Relaxed structures: Li2TeCl6

The Li and Te atoms of Li2TeCl6 were arranged in different patterns on the sites that they share. All patterns used one cell of 18 atoms with 6 of these sites, and the atoms and the lattice relaxed.

Li2TeCl6 (P-31m), P-31m order with 67% unlike pairs, relaxed in r2SCAN+D3(BJ) (VASP):
{"group": "P-31m", "cell": {"a": 6.356, "c": 5.855}, "sites": [["Cl", "6k", 0, 0.3342, 0.2415], ["Li", "2c", "1/3", "2/3", 0], ["Te", "1a", 0, 0, 0]]}

Li2TeCl6 (P-31m), P-31m order with 67% unlike pairs, relaxed in rev-vdW-DF2 (Quantum ESPRESSO):
{"group": "P-31m", "cell": {"a": 6.426, "c": 5.884}, "sites": [["Cl", "6k", 0, 0.3349, 0.2429], ["Li", "2c", "1/3", "2/3", 0], ["Te", "1a", 0, 0, 0]]}

Li2TeCl6 (P-31m), P-31m order with 67% unlike pairs, relaxed in LDA (GPAW):
{"group": "P-31m", "cell": {"a": 6.225, "c": 5.634}, "sites": [["Cl", "6k", 0, 0.3376, 0.2497], ["Li", "2c", "1/3", "2/3", 0], ["Te", "1a", 0, 0, 0]]}

Li2TeCl6 (P-31m), P-31m order with 67% unlike pairs, relaxed in vdW-DF3-opt1 (Quantum ESPRESSO):
{"group": "P-31m", "cell": {"a": 6.364, "c": 5.805}, "sites": [["Cl", "6k", 0, 0.3367, 0.2454], ["Li", "2c", "1/3", "2/3", 0], ["Te", "1a", 0, 0, 0]]}

Li2TeCl6 (P-31c), relaxed in rev-vdW-DF2 (Quantum ESPRESSO):
{"group": "P-31c", "cell": {"a": 6.432, "c": 11.743}, "sites": [["Cl", "12i", 0.001, 0.3329, 0.8717], ["Li", "2a", 0, 0, 0.25], ["Li", "2d", "1/3", "2/3", 0.75], ["Te", "2c", "1/3", "2/3", 0.25]]}

Li2TeCl6 (P-31c), relaxed in LDA (GPAW):
{"group": "P-31c", "cell": {"a": 6.233, "c": 11.247}, "sites": [["Cl", "12i", 0.0034, 0.3327, 0.8751], ["Li", "2a", 0, 0, 0.25], ["Li", "2d", "1/3", "2/3", 0.75], ["Te", "2c", "1/3", "2/3", 0.25]]}

Li2TeCl6 (P-31c), relaxed in vdW-DF3-opt1 (Quantum ESPRESSO):
{"group": "P-31c", "cell": {"a": 6.369, "c": 11.579}, "sites": [["Cl", "12i", 0.0028, 0.3328, 0.873], ["Li", "2a", 0, 0, 0.25], ["Li", "2d", "1/3", "2/3", 0.75], ["Te", "2c", "1/3", "2/3", 0.25]]}

Li2TeCl6 (P-31m), P-31m order with 33% unlike pairs, unstable to distortion according to a learned potential, relaxed in rev-vdW-DF2 (Quantum ESPRESSO):
{"group": "P-31m", "cell": {"a": 6.791, "c": 9.745}, "sites": [["Cl", "6k", 0, 0.3194, 0.6446], ["Cl", "6k", 0, 0.324, 0.1349], ["Li", "1a", 0, 0, 0], ["Li", "1b", 0, 0, 0.5], ["Li", "2c", "1/3", "2/3", 0], ["Te", "2d", "1/3", "2/3", 0.5]]}

Li2TeCl6 (P-31m), P-31m order with 33% unlike pairs, unstable to distortion according to a learned potential, relaxed in LDA (GPAW):
{"group": "P-31m", "cell": {"a": 6.581, "c": 9.481}, "sites": [["Cl", "6k", 0, 0.3184, 0.648], ["Cl", "6k", 0, 0.3238, 0.1351], ["Li", "1a", 0, 0, 0], ["Li", "1b", 0, 0, 0.5], ["Li", "2c", "1/3", "2/3", 0], ["Te", "2d", "1/3", "2/3", 0.5]]}

Li2TeCl6 (P-31m), P-31m order with 33% unlike pairs, unstable to distortion according to a learned potential, relaxed in vdW-DF3-opt1 (Quantum ESPRESSO):
{"group": "P-31m", "cell": {"a": 6.723, "c": 9.673}, "sites": [["Cl", "6k", 0, 0.3183, 0.6463], ["Cl", "6k", 0, 0.3239, 0.1348], ["Li", "1a", 0, 0, 0], ["Li", "1b", 0, 0, 0.5], ["Li", "2c", "1/3", "2/3", 0], ["Te", "2d", "1/3", "2/3", 0.5]]}
